Relaxed crystal structures

RaEuO2 (R-3m), relaxed in r2SCAN:
{"group": "R-3m", "cell": {"a": 3.753, "c": 18.962}, "sites": [["Ra", "3a", 0, 0, 0], ["Eu", "3b", 0, 0, 0.5], ["O", "6c", 0, 0, 0.2371]]}

LaAgO2 (R-3m), relaxed in BEEF-vdW:
{"group": "R-3m", "cell": {"a": 3.849, "c": 18.812}, "sites": [["Ag", "3a", 0, 0, 0], ["La", "3b", 0, 0, 0.5], ["O", "6c", 0, 0, 0.1108]]}

BaAmO2 (R-3m), relaxed in r2SCAN:
{"group": "R-3m", "cell": {"a": 3.688, "c": 18.59}, "sites": [["Ba", "3a", 0, 0, 0], ["Am", "3b", 0, 0, 0.5], ["O", "6c", 0, 0, 0.2385]]}
